Relaxed surfaces of ScNiGa (Pnma)

Miller indices refer to the conventional cell with roughly a = 6.3 Å, b = 4.1 Å, c = 7.2 Å. A slab's termination, or an adsorbate's site, needn't be the most stable one. Unless it was free, the lattice is the bulk crystal's, which may come from another functional.

A (101) slab (12 Ga, 12 Ni and 12 Sc atoms), relaxed in r2SCAN:
36
Lattice="4.1339 0 0 0 9.5304 0 0 0 27.3809" pbc="T T F"
Ga 3.1 2.084 7.552
Sc 1.033 4.082 7.646
Sc 3.1 8.804 7.686
Ni 1.033 1.166 8.186
Ga 3.1 5.967 8.239
Ni 1.033 7.015 8.2
Ni 3.1 3.81 9.297
Ga 1.033 8.834 9.678
Ni 3.1 7.664 10.103
Ga 1.033 2.89 10.156
Sc 3.1 0.991 10.412
Sc 1.033 5.793 10.4
Sc 3.1 3.621 12.147
Ni 1.033 1.614 12.209
Ga 3.1 6.521 12.324
Sc 1.033 8.462 12.443
Ni 1.033 5.507 13.086
Ga 3.1 0.918 13.273
Ga 1.033 3.278 14.108
Ni 3.1 8.22 14.295
Sc 3.1 5.264 14.937
Ga 1.033 7.205 15.057
Sc 1.033 0.575 15.234
Ni 3.1 2.582 15.172
Sc 1.033 3.205 16.969
Sc 3.1 7.934 16.981
Ga 3.1 1.306 17.225
Ni 1.033 6.063 17.278
Ga 3.1 4.893 17.703
Ni 1.033 0.386 18.084
Ga 1.033 7.76 19.142
Ni 3.1 3.03 19.195
Ni 3.1 6.712 19.181
Sc 3.1 0.114 19.735
Sc 1.033 4.922 19.695
Ga 1.033 2.112 19.829

A (211) slab (20 Ga, 20 Ni and 20 Sc atoms), relaxed in r2SCAN:
60
Lattice="8.2417 0 0 -4.1471 9.5473 0 0 0 25.8705" pbc="T T F"
Ga 3.121 9.303 7.857
Sc -1.034 2.61 8.145
Sc -3.165 7.333 8.109
Ga -1.096 9.297 8.086
Sc 3.073 2.588 8.163
Sc 1.09 7.514 8.346
Ni 5.127 4.491 8.429
Ga -0.973 5.431 8.442
Ni 1.018 0.774 8.623
Ni 5.158 0.775 8.587
Ni 1.033 4.186 8.663
Ga 3.029 5.433 8.833
Ni -1.015 7.514 9.895
Ga 5.148 2.736 10.06
Ni 3.096 7.437 10.131
Ga 1.042 2.447 10.322
Sc 7.002 0.654 10.518
Ga -3.083 8.591 10.617
Ni 3.059 3.777 10.67
Sc 0.746 5.477 10.725
Sc 5.42 5.643 10.705
Sc 3.306 0.774 10.788
Ni -1.028 3.5 10.943
Ga 1.03 8.154 11.199
Ga 3.089 5.707 12.21
Ni 1.045 0.786 12.332
Ni 5.207 0.526 12.641
Sc 4.76 3.392 12.834
Ga -1.062 4.941 12.895
Sc -1.339 7.991 12.878
Ga 7.23 1.928 12.976
Sc 1.408 3.476 13.036
Sc 3.36 8.425 12.993
Ni 0.961 6.342 13.23
Ni 5.123 6.082 13.539
Ga 3.079 1.161 13.661
Ga 0.991 8.261 14.671
Ni -1.046 3.368 14.927
Sc 5.422 1.391 15.146
Sc 2.862 6.094 15.083
Sc 0.748 1.225 15.166
Ni 3.109 3.091 15.2
Ga -3.137 7.824 15.253
Sc -0.834 6.214 15.352
Ga 5.127 4.421 15.549
Ni -1.075 8.979 15.74
Ga 1.02 4.132 15.81
Ni 3.036 8.902 15.976
Ga 3.139 1.435 17.037
Ni 5.136 2.682 17.207
Ni 5.15 6.094 17.247
Ni 1.01 6.093 17.283
Ga 7.141 1.437 17.429
Ni 1.041 2.377 17.442
Sc 0.931 8.902 17.524
Sc -1.039 4.258 17.726
Sc 3.096 4.28 17.707
Ga 3.117 7.118 17.784
Sc -3.055 9.082 17.761
Ga -1.1 7.113 18.013

A (112) slab (20 Ga, 20 Ni and 20 Sc atoms), relaxed in r2SCAN:
60
Lattice="7.5552 0 0 -3.0314 9.9362 0 0 0 26.2135" pbc="T T F"
Ga 1.568 7.101 7.521
Ni 2.652 2.631 7.801
Ni -0.049 5.325 7.799
Sc 4.791 4.431 7.901
Ga 2.03 0.35 8.031
Sc 3.543 9.241 7.968
Ga 4.783 1.524 8.196
Sc -0.033 2.642 8.507
Sc -1.266 7.447 8.528
Ni 3.637 6.64 8.62
Ni 1.02 9.158 8.725
Ga 2.081 4.696 8.777
Ni 0.449 0.311 9.876
Ga -0.833 4.982 9.972
Sc 2.701 2.153 10.244
Ni 5.345 3.027 10.183
Sc 1.35 6.966 10.426
Ga 4.189 8.03 10.476
Ga -0.45 9.187 10.724
Sc 5.355 0.278 10.887
Sc 3.977 5.189 11.043
Ni 1.259 4.238 11.069
Ga -0.069 2.203 11.321
Ni -1.279 6.94 11.273
Ga 4.538 2.593 12.43
Ni 2.797 7.813 12.441
Ni 3.176 0.612 12.662
Sc -2.539 9.601 12.704
Sc -0.875 4.507 12.838
Ga 1.865 5.609 12.95
Ga 4.921 6.737 13.264
Sc 0.106 7.839 13.376
Sc 1.77 2.745 13.509
Ni 6.641 1.798 13.551
Ni 3.988 4.534 13.773
Ga 2.248 9.754 13.783
Ga 2.331 0.207 14.893
Ni 0.51 5.406 14.941
Ni -2.028 8.108 15.145
Sc 2.808 7.157 15.171
Sc 4.463 2.132 15.327
Ga -0.32 3.159 15.49
Ga 2.597 4.316 15.738
Sc 5.436 5.38 15.788
Sc 7.116 0.257 15.969
Ni 1.441 9.319 16.03
Ga 0.064 7.364 16.242
Ni 1.813 2.099 16.338
Ga 4.705 7.651 17.436
Ni 5.766 3.188 17.489
Ni 3.149 5.707 17.594
Sc 0.497 4.899 17.686
Sc -0.737 9.704 17.706
Ga 5.034 0.886 18.018
Ga 0.232 2.06 18.182
Sc 3.243 3.106 18.245
Sc 1.995 7.915 18.313
Ni -0.72 7.021 18.414
Ni 4.134 9.715 18.413
Ga 5.218 5.245 18.693

A (210) slab (20 Ga, 20 Ni and 20 Sc atoms), relaxed in r2SCAN:
60
Lattice="7.13 0 0 0 10.4091 0 0 0 26.4842" pbc="T T F"
Ni 0.885 0.292 7.838
Sc 2.17 2.698 7.792
Ni 2.68 5.496 7.838
Sc 1.395 7.902 7.792
Ga 0.393 4.995 7.987
Ga 3.172 10.2 7.987
Ga 6.52 2.14 8.359
Ga 4.175 7.345 8.359
Sc 4.892 4.552 8.83
Sc 5.803 9.757 8.83
Ni 4.246 1.716 8.962
Ni 6.449 6.921 8.962
Ni 0.711 3.513 9.981
Ni 2.854 8.717 9.981
Sc 1.384 0.774 10.206
Sc 2.181 5.979 10.206
Ga 3.028 3.145 10.484
Ga 0.537 8.349 10.484
Ga 4.091 0.155 10.976
Ga 6.604 5.359 10.976
Sc 5.719 2.524 11.246
Sc 4.976 7.729 11.246
Ni 4.266 4.968 11.49
Ni 6.429 10.172 11.49
Ni 2.855 1.612 12.489
Ni 0.71 6.816 12.489
Sc 1.386 4.032 12.703
Sc 2.179 9.237 12.703
Ga 0.527 1.212 12.998
Ga 3.038 6.416 12.998
Ga 4.091 3.434 13.486
Ga 6.603 8.639 13.486
Sc 4.951 0.614 13.781
Sc 5.744 5.819 13.781
Ni 6.42 3.034 13.995
Ni 4.275 8.239 13.995
Ni 2.864 4.883 14.994
Ni 0.701 10.087 14.994
Sc 2.154 2.122 15.238
Sc 1.411 7.326 15.238
Ga 0.526 4.491 15.508
Ga 3.039 9.696 15.508
Ga 6.593 1.501 16.001
Ga 4.102 6.706 16.001
Sc 4.949 3.872 16.278
Sc 5.746 9.077 16.278
Ni 4.276 1.133 16.503
Ni 6.419 6.338 16.503
Ni 0.681 2.93 17.522
Ni 2.884 8.135 17.522
Sc 1.327 0.094 17.655
Sc 2.238 5.298 17.655
Ga 2.955 2.506 18.125
Ga 0.61 7.71 18.125
Ga 6.737 4.855 18.497
Ga 3.958 10.06 18.497
Ni 4.45 4.354 18.647
Ni 6.245 9.559 18.647
Sc 5.735 1.948 18.692
Sc 4.96 7.153 18.692

A (010) slab (12 Ga, 12 Ni and 12 Sc atoms), relaxed in r2SCAN:
36
Lattice="6.3239 0 0 0 7.13 0 0 0 25.2348" pbc="T T F"
Ga 2.447 0.371 7.368
Ga 5.609 3.194 7.368
Ni 4.742 0.983 7.598
Ni 1.58 2.582 7.598
Sc 3.154 4.738 7.611
Sc 6.316 5.957 7.611
Sc 0.165 1.404 9.549
Sc 3.326 2.161 9.549
Ga 1.126 4.067 9.507
Ni 4.952 4.309 9.495
Ni 1.79 6.386 9.495
Ga 4.288 6.628 9.507
Ga 2.059 0.521 11.588
Ni 4.584 0.719 11.598
Ni 1.422 2.846 11.598
Ga 5.221 3.044 11.588
Sc 3.046 4.963 11.562
Sc 6.208 5.732 11.562
Ga 1.103 4.085 13.647
Ni 4.902 4.284 13.637
Ni 1.74 6.411 13.637
Ga 4.265 6.609 13.647
Sc 0.116 1.398 13.673
Sc 3.278 2.167 13.673
Ga 2.036 0.502 15.728
Ni 4.534 0.744 15.74
Ni 1.372 2.821 15.74
Ga 5.198 3.063 15.728
Sc 2.997 4.969 15.686
Sc 6.159 5.726 15.686
Sc 0.008 1.173 17.624
Sc 3.17 2.392 17.624
Ni 4.744 4.548 17.637
Ni 1.582 6.147 17.637
Ga 0.715 3.936 17.867
Ga 3.877 6.759 17.867

A (113) slab (24 Ga, 24 Ni and 24 Sc atoms), relaxed in r2SCAN with the first 29 atoms held:
72
Lattice="7.5552 0 0 -0.7694 12.5934 0 0 0 26.5442" pbc="T T F"
Ga 4.523 12.49 11.139
Ni 6.649 1.898 11.258
Sc 1.773 2.9 11.448
Ga 1.878 5.79 11.416
Ni 2.784 8.035 11.368
Ga 4.908 6.803 12.028
Sc 5.013 9.694 11.996
Ni 4.002 4.559 12.075
Ni 0.137 10.695 12.185
Ga 2.262 0.104 12.304
Sc 0.105 7.853 12.371
Sc 4.419 1.889 13.031
Ga 2.261 9.637 13.098
Ni 3.617 11.64 13.217
Ni 0.522 5.183 13.327
Sc 7.066 0.048 13.407
Ga 7.171 2.938 13.375
Ni 1.74 1.706 14.034
Ga 2.646 3.951 13.987
Sc 2.751 6.841 13.955
Ni 5.43 7.843 14.145
Sc 5.398 5 14.33
Ga 6.786 9.845 14.263
Sc 1.388 11.63 14.991
Ga 0 6.785 15.057
Ni 1.355 8.787 15.176
Ga 4.909 0.086 15.334
Ni 5.815 2.33 15.286
Sc 4.035 9.789 15.366
Ga 6.569 11.321 7.565
Sc 6.231 8.525 7.734
Ni 0.544 0.963 7.774
Ga 1.865 12.409 8.085
Sc 2.659 2.784 8.232
Ni 0.954 10.136 8.206
Ga 6.903 5.667 8.315
Ni 5.375 3.781 8.371
Sc 5.38 0.878 8.494
Ga -0.079 2.829 9.103
Sc 1.331 7.604 9.201
Ni 1.389 4.78 9.328
Ni 4.99 10.862 9.346
Ga 4.058 8.62 9.413
Sc 4.065 5.724 9.468
Ni 6.244 7.4 10.049
Sc 0.462 0.028 10.096
Ga -0.432 9.705 10.088
Ni 3.18 0.946 10.204
Ga 4.522 2.939 10.365
Sc 2.361 10.694 10.417
Sc 6.673 4.745 11.121
Ga 0.375 1.142 15.932
Sc 0.492 3.995 15.865
Ni 6.305 11.458 16.048
Sc 3.165 2.176 16.147
Ni 3.179 5.036 16.109
Ga 4.707 6.961 16.209
Sc 6.744 8.817 16.929
Ga 5.313 3.936 17.039
Sc 1.947 7.04 17.134
Ni 6.805 5.886 17.246
Ga 2.008 9.86 17.448
Ni 2.808 12.182 17.352
Sc 5.778 1.217 17.793
Ni 4.1 8.596 17.8
Ga 4.823 10.929 17.911
Ni 0.925 2.304 17.975
Sc 0.242 12.029 18.046
Ni 3.106 3.73 18.209
Ga 1.003 4.748 18.504
Sc 4.498 5.917 18.682
Ga 2.942 1.423 18.808

A (110) slab (16 Ga, 16 Ni and 16 Sc atoms), relaxed in r2SCAN:
48
Lattice="7.13 0 0 0 7.5552 0 0 0 28.9353" pbc="T T F"
Ni 0.999 0.936 7.92
Ga 3.212 0.155 8.008
Sc 5.886 7.338 8.543
Sc 2.306 3.153 8.573
Ga 6.605 2.509 8.902
Ni 2.779 5.753 9.236
Ni 4.355 1.84 9.413
Ga 0.48 5.233 9.454
Sc 4.92 4.499 10.16
Sc 1.384 0.555 10.285
Ga 4.081 7.255 10.752
Ni 0.747 3.229 10.897
Ni 6.435 6.667 11.049
Ga 3.06 2.635 11.301
Sc 5.763 1.825 11.788
Sc 2.167 5.399 11.923
Ga 6.612 4.56 12.495
Ni 2.851 0.502 12.681
Ni 4.279 4.002 12.856
Ga 0.519 7.52 13.008
Sc 4.961 6.688 13.514
Sc 1.409 2.727 13.653
Ga 4.106 1.882 14.213
Ni 0.712 5.438 14.389
Ni 6.418 1.348 14.546
Ga 3.024 4.903 14.723
Sc 5.721 4.059 15.283
Sc 2.169 0.098 15.421
Ga 6.611 6.821 15.928
Ni 2.851 2.784 16.079
Ni 4.279 6.284 16.254
Ga 0.518 2.225 16.44
Sc 4.963 1.386 17.013
Sc 1.367 4.961 17.147
Ga 4.07 4.151 17.635
Ni 0.695 0.119 17.886
Ni 6.383 3.557 18.039
Ga 3.049 7.086 18.183
Sc 5.746 6.231 18.65
Sc 2.21 2.286 18.775
Ga 6.65 1.553 19.481
Ni 2.775 4.946 19.522
Ni 4.351 1.032 19.699
Ga 0.525 4.277 20.034
Sc 4.824 3.633 20.363
Sc 1.244 7.003 20.392
Ga 3.918 6.631 20.927
Ni 6.131 5.85 21.016

A (011) slab (12 Ga, 12 Ni and 12 Sc atoms), relaxed in r2SCAN:
36
Lattice="6.3239 0 0 0 8.2417 0 0 0 25.2613" pbc="T T F"
Sc 5.903 1.437 7.784
Sc 3.582 5.558 7.784
Ga 2.25 2.828 8.308
Ga 0.912 6.949 8.308
Ni 4.501 3.313 8.771
Ni 4.985 7.434 8.771
Ni 1.527 0.835 9.442
Ni 1.635 4.956 9.442
Ga 3.996 1.12 9.783
Ga 5.49 5.241 9.783
Sc 0.125 2.689 10.617
Sc 3.037 6.81 10.617
Sc 3.344 3.526 11.135
Sc 6.142 7.647 11.135
Ga 2.127 0.941 11.895
Ga 1.035 5.062 11.895
Ni 4.555 1.202 12.214
Ni 4.931 5.323 12.214
Ni 1.393 2.919 13.048
Ni 1.769 7.04 13.048
Ga 5.289 3.18 13.366
Ga 4.197 7.3 13.366
Sc 0.182 0.595 14.126
Sc 2.98 4.716 14.126
Sc 3.287 1.432 14.644
Sc 6.199 5.552 14.644
Ga 0.834 3.001 15.478
Ga 2.328 7.122 15.478
Ni 4.689 3.286 15.819
Ni 4.797 7.406 15.819
Ni 1.339 0.808 16.49
Ni 1.823 4.929 16.49
Ga 5.412 1.293 16.953
Ga 4.074 5.413 16.953
Sc 2.741 2.684 17.477
Sc 0.421 6.804 17.477

A (001) slab (8 Ga, 8 Ni and 8 Sc atoms), relaxed in r2SCAN:
24
Lattice="4.1339 0 0 0 6.3239 0 0 0 28.4271" pbc="T T F"
Sc 3.1 6.011 7.741
Ni 1.033 1.524 8.179
Ga 1.033 4.055 8.349
Ga 3.1 2.176 9.201
Ni 3.1 4.544 9.707
Sc 1.033 0.131 10.21
Sc 1.033 3.33 11.122
Ni 3.1 1.55 11.628
Ga 3.1 5.368 11.954
Ga 1.033 1.134 12.907
Ni 1.033 4.987 13.214
Sc 3.1 3.132 13.78
Sc 3.1 6.293 14.648
Ni 1.033 1.825 15.213
Ga 1.033 4.296 15.52
Ga 3.1 2.206 16.473
Ni 3.1 4.712 16.799
Sc 1.033 0.168 17.305
Sc 1.033 3.293 18.217
Ni 3.1 1.383 18.721
Ga 3.1 5.338 19.226
Ga 1.033 0.893 20.078
Ni 1.033 4.686 20.248
Sc 3.1 2.849 20.686

A (100) slab (8 Ga, 8 Ni and 8 Sc atoms), relaxed in r2SCAN with the first 10 atoms held:
24
Lattice="4.1339 0 0 0 7.13 0 0 0 26.5042" pbc="T T F"
Sc 1.033 5.714 10.794
Ga 1.033 3.026 11.838
Ni 3.1 4.258 12.106
Ni 1.033 0.693 12.462
Ga 3.1 6.591 12.73
Sc 3.1 2.149 13.774
Sc 1.033 4.981 13.956
Ga 1.033 0.539 15
Ni 3.1 6.437 15.268
Ni 1.033 2.872 15.624
Sc 3.1 2.057 7.682
Sc 1.033 5.162 7.771
Ga 1.033 0.603 8.781
Ni 3.1 6.527 8.814
Ni 1.033 2.973 9.142
Ga 3.1 4.187 9.529
Sc 3.1 1.472 10.668
Ga 3.1 4.106 15.857
Sc 3.1 1.431 16.929
Sc 1.033 5.639 17.094
Ga 1.033 3.023 18.31
Ni 3.1 4.179 18.285
Ni 1.033 0.631 18.52
Ga 3.1 6.486 18.896

A (013) slab (20 Ga, 20 Ni and 20 Sc atoms), relaxed in r2SCAN:
60
Lattice="6.3239 0 0 0 14.3053 0 0 0 23.777" pbc="T T F"
Sc 3.241 6.848 7.587
Sc 6.245 14 7.587
Ga 5.078 2.337 7.72
Ga 1.155 4.843 7.655
Ga 4.407 9.49 7.72
Ga 2.007 11.996 7.655
Ni 1.1 2.466 7.838
Ni 2.062 9.619 7.838
Ni 5.123 4.745 7.951
Ni 4.363 11.898 7.951
Sc 3.073 0.256 8.199
Sc 0.089 7.408 8.199
Sc 3.041 3.441 9.45
Sc 0.121 10.594 9.45
Ga 0.972 1.184 9.8
Ni 1.937 5.943 9.758
Ga 2.19 8.337 9.8
Ni 1.225 13.096 9.758
Ni 4.741 1.243 9.905
Ga 4.455 5.99 9.884
Ni 4.745 8.396 9.905
Ga 5.031 13.143 9.884
Sc 6.236 3.783 10.159
Sc 3.25 10.936 10.159
Sc 0.239 6.989 11.576
Sc 2.923 14.142 11.576
Ni 1.7 2.316 11.785
Ni 1.462 9.469 11.785
Ga 4.23 2.462 11.925
Ga 2.094 4.706 11.851
Ga 5.256 9.614 11.925
Ga 1.068 11.859 11.851
Ni 4.623 4.851 11.992
Ni 4.862 12.004 11.992
Sc 6.085 0.178 12.201
Sc 3.401 7.331 12.201
Sc 0.088 3.384 13.618
Sc 3.074 10.537 13.618
Ga 1.869 1.178 13.893
Ni 1.583 5.925 13.872
Ga 1.293 8.33 13.893
Ni 1.579 13.077 13.872
Ni 4.387 1.225 14.019
Ga 5.352 5.983 13.977
Ni 5.099 8.377 14.019
Ga 4.134 13.136 13.977
Sc 3.283 3.726 14.327
Sc 6.203 10.879 14.327
Sc 3.251 6.912 15.578
Sc 6.235 14.065 15.578
Ni 1.201 2.422 15.826
Ni 1.961 9.575 15.826
Ni 5.224 4.701 15.939
Ni 4.262 11.854 15.939
Ga 5.169 2.325 16.122
Ga 1.246 4.83 16.057
Ga 4.317 9.477 16.122
Ga 1.916 11.983 16.057
Sc 3.083 0.32 16.19
Sc 0.079 7.473 16.19

A (113) slab (24 Ga, 24 Ni and 24 Sc atoms), relaxed in r2SCAN with the first 28 atoms held:
72
Lattice="7.5552 0 0 -0.7694 12.5934 0 0 0 26.7341" pbc="T T F"
Ni 1.74 1.706 11.448
Ga 2.646 3.951 11.4
Sc 2.751 6.841 11.368
Ni 5.43 7.843 11.558
Sc 5.398 5 11.744
Ga 6.786 9.845 11.677
Sc 1.388 11.63 12.404
Ga 0 6.785 12.471
Ni 1.355 8.787 12.59
Ga 4.909 0.086 12.747
Ni 5.815 2.33 12.7
Sc 4.035 9.789 12.78
Sc 0.489 3.989 13.327
Ga 0.384 1.099 13.359
Ni 6.264 11.448 13.407
Ni 3.169 4.991 13.517
Ga 4.524 6.993 13.636
Sc 3.136 2.148 13.703
Ga 5.293 3.933 14.43
Sc 6.681 8.778 14.363
Ni 6.649 5.935 14.549
Sc 1.773 6.937 14.739
Ga 1.878 9.827 14.706
Ni 2.784 12.072 14.659
Sc 5.783 1.137 15.286
Ga 4.908 10.84 15.318
Ni 4.002 8.595 15.366
Ni 0.907 2.138 15.476
Ni 2.994 0.779 7.718
Sc -0.432 12.577 7.707
Ga 4.59 2.599 7.792
Sc 2.219 10.659 8.018
Ga 4.38 12.49 8.466
Sc 6.58 4.622 8.647
Ni 6.666 1.894 8.726
Ga 2.04 5.701 8.844
Sc 1.785 2.799 8.86
Ni 2.785 8.026 8.958
Ga 4.852 6.808 9.302
Ni 4.056 4.435 9.404
Sc 4.995 9.736 9.449
Ni 0.077 10.667 9.53
Ga 2.218 0.077 9.797
Sc 0.093 7.833 9.791
Sc 4.398 1.872 10.572
Ga 2.205 9.641 10.55
Ni 3.572 11.634 10.626
Ni 0.498 5.189 10.685
Sc 7.017 0.017 10.822
Ga 7.206 2.914 10.828
Ga 2.391 4.119 15.645
Sc 0.129 11.969 15.602
Sc 4.507 6.026 16.241
Ga 3.103 1.139 16.31
Sc 7.129 4.152 16.491
Ni 4.502 3.077 16.602
Ni 0.47 9.353 16.709
Ga -0.127 7.003 16.859
Ga 2.506 8.004 17.301
Sc 2.688 10.912 17.25
Ni 5.167 11.889 17.428
Sc 5.406 8.945 17.506
Ni 2.166 5.582 17.556
Ga 7.269 1.338 17.658
Ni 1.921 0.286 18.12
Sc 1.893 2.892 18.215
Ni 5.822 5.993 18.348
Ga -0.346 11.044 18.298
Sc 4.653 1.236 18.6
Ni 6.302 3.426 18.632
Ga 4.107 4.423 18.691
Ga 0.354 5.183 19.012
